Relaxed structures from a DFT study of Co substituting for Si at the coincidence interface of Si-terminated CoSi2(111) with Si-terminated 3C-SiC(111)

They can include metastable forms and reference structures, such as a clean host or a free molecule. Learned potentials proposed many of the starting structures, and made any amorphous part.

A slab (C52Co37Si123, net moment 14.8 μB), relaxed in r2SCAN with the first 53 atoms held:
212
Lattice="11.2757 0 0 -5.6379 9.765 0 0 0 33.52" pbc="T T F"
Si 0.004 0 13.895
Si 6.061 1.487 14.012
Si 0.769 2.977 14.017
Si 3.901 3.776 14.012
Si 6.963 4.503 14.012
Si -1.332 5.278 14.03
Si 1.738 5.97 14.03
Si -3.438 7.615 14.017
Si -0.395 8.283 14.03
Si 2.681 8.939 14.017
Si 2.999 0.852 14.07
Si 9.044 2.168 14.07
Si 4.882 6.745 14.07
C 9.593 0.386 14.632
C 1.181 1.268 14.632
C -0.994 3.494 14.591
C 2.13 4.197 14.561
C -3.062 5.826 14.561
C 3.115 7.154 14.591
C 6.151 8.112 14.632
C -2.11 8.883 14.591
C 0.944 9.508 14.561
C 4.352 2.074 14.696
C 7.309 2.729 14.696
C 5.264 4.963 14.696
C 0.004 6.51 14.671
Si 5.642 3.255 16.244
Si 0.004 0 16.348
Si -1.45 3.329 16.417
Si 2.08 3.745 16.365
Si -3.429 6.095 16.365
Si 3.485 6.842 16.417
Si -2.024 9.36 16.417
Si 1.361 9.69 16.365
Si 0.004 6.51 16.596
Co 0.56 2.131 16.913
Co 3.724 2.077 16.869
Co 7.621 2.183 16.869
Co 5.58 5.505 16.869
Co -4.067 8.218 16.913
Co 3.518 9.182 16.913
Co -1.726 5.23 17.536
Co 1.977 5.653 17.536
Co -0.24 8.648 17.536
Si 2.005 0.775 17.835
Si 9.608 1.346 17.835
Si 5.312 7.645 17.835
Si 5.624 1.184 17.851
Si 0.259 4.25 17.872
Si 3.857 4.306 17.851
Si 7.444 4.276 17.851
Si -2.081 7.419 17.872
Si 1.834 7.861 17.872
Si 0.004 0 6.501
Si 3.04 0.754 6.501
Si 6.074 1.503 6.509
Si 9.109 2.253 6.501
Si 0.873 3.01 6.5
Si 3.908 3.757 6.509
Si 6.944 4.505 6.509
Si -1.298 5.259 6.496
Si 1.738 6.008 6.496
Si 4.776 6.759 6.501
Si -3.462 7.508 6.5
Si -0.429 8.263 6.496
Si 2.601 9.013 6.5
C 9.542 0.498 7.093
C 1.304 1.256 7.093
C 4.339 2.004 7.105
C 7.377 2.752 7.105
C -0.865 3.507 7.09
C 2.173 4.26 7.101
C 5.21 5.009 7.105
C -3.029 5.756 7.102
C 0.004 6.51 7.09
C 3.039 7.259 7.09
C 6.079 8.011 7.093
C -2.162 8.764 7.09
C 0.868 9.514 7.102
Si 9.54 0.494 8.996
Si 1.302 1.26 8.996
Si 4.335 2.006 9.009
Si 7.377 2.749 9.009
Si -0.866 3.507 8.994
Si 2.172 4.265 9.006
Si 5.213 5.011 9.009
Si -3.024 5.756 9.006
Si 0.004 6.51 8.994
Si 3.039 7.259 8.993
Si 6.083 8.012 8.996
Si -2.162 8.765 8.994
Si 0.864 9.51 9.006
C 4.766 0.251 9.622
C 7.804 0.991 9.616
C -0.442 1.755 9.595
C 2.599 2.515 9.616
C 5.642 3.255 9.615
C 8.681 3.999 9.622
C 0.433 4.761 9.608
C 3.478 5.516 9.622
C 6.522 6.26 9.616
C -1.726 7.013 9.609
C 1.304 7.757 9.608
C 4.344 8.502 9.595
C -3.891 9.274 9.595
Si 4.756 0.255 11.525
Si 7.802 0.972 11.515
Si -0.453 1.753 11.487
Si 2.584 2.526 11.515
Si 5.642 3.255 11.508
Si 8.683 3.988 11.525
Si 0.425 4.761 11.507
Si 3.486 5.523 11.525
Si 6.54 6.268 11.515
Si -1.722 7.02 11.507
Si 1.308 7.75 11.507
Si 4.352 8.493 11.487
Si -3.887 9.284 11.487
C 0.004 0 12.039
C 3.019 0.794 12.144
C 6.059 1.5 12.122
C 9.085 2.214 12.144
C 0.829 3.007 12.112
C 3.913 3.772 12.122
C 6.954 4.494 12.122
C -1.302 5.266 12.13
C 1.734 6.001 12.13
C 4.822 6.758 12.145
C -3.442 7.547 12.112
C -0.421 8.263 12.13
C 2.625 8.976 12.112
Si 0.167 2.136 19.311
Si 3.752 2.135 19.304
Si 7.557 2.179 19.304
Si 5.615 5.453 19.304
Si -3.866 8.556 19.311
Si 3.709 8.838 19.312
Si 1.868 5.364 19.683
Si -1.925 5.467 19.683
Si 0.06 8.703 19.683
Co 1.938 0.957 20.095
Co 5.682 1.137 20.123
Co 9.485 1.197 20.096
Co 3.783 4.282 20.121
Co 7.456 4.351 20.122
Co 1.942 7.582 20.15
Co 5.503 7.614 20.096
Co -0.042 4.293 20.151
Co -1.896 7.658 20.151
Si 7.594 0.064 20.938
Si 1.899 3.161 20.937
Si 7.429 6.544 20.937
Si 0.004 0.001 20.967
Si 3.813 0.044 21
Si 5.64 3.257 20.959
Si 9.337 3.279 21
Si 3.772 6.448 20.999
Si 0.002 6.511 20.999
Si 1.897 1.058 22.447
Si 9.42 1.11 22.447
Si 5.613 7.599 22.447
Si 5.655 1.096 22.468
Si -0.003 4.331 22.485
Si 3.766 4.326 22.468
Si 7.508 4.346 22.468
Si -1.879 7.608 22.485
Si 1.896 7.594 22.485
Co 7.536 0.007 23.216
Co 1.882 3.24 23.215
Co 5.643 3.256 23.241
Co 0.004 6.511 23.244
Co 7.51 6.521 23.215
Co 0.005 0.001 23.288
Co 3.789 0.009 23.261
Co 9.382 3.273 23.261
Co 3.757 6.486 23.26
Si -0.004 2.188 24.021
Si 3.763 2.172 24.039
Si 7.522 2.171 24.04
Si 5.643 5.427 24.039
Si -3.734 8.681 24.022
Si 3.754 8.665 24.022
Si -1.876 5.444 24.055
Si 1.868 5.416 24.054
Si 0.021 8.673 24.055
Si 1.884 3.27 25.536
Si 5.644 3.256 25.545
Si -3.74 6.506 25.537
Si 0.007 6.51 25.523
Si 1.873 9.758 25.538
Co 0.005 0.001 25.603
Si -1.877 3.278 25.557
Si 3.747 6.497 25.557
Si -1.853 9.758 25.557
Co 0.006 2.144 26.294
Co 3.775 2.183 26.322
Co 7.507 2.175 26.323
Co 5.648 5.411 26.322
Co -3.777 8.696 26.294
Co 3.788 8.694 26.294
Co -1.86 5.444 26.35
Co 1.863 5.429 26.35
Co 0.013 8.66 26.351
Si 1.928 1.111 26.943
Si 9.36 1.111 26.945
Si 5.643 7.546 26.944
Si 5.643 1.071 26.982
Si -0.002 4.289 26.994
Si 3.752 4.349 26.981
Si 7.536 4.349 26.981
Si -1.918 7.628 26.994
Si 1.932 7.617 26.995
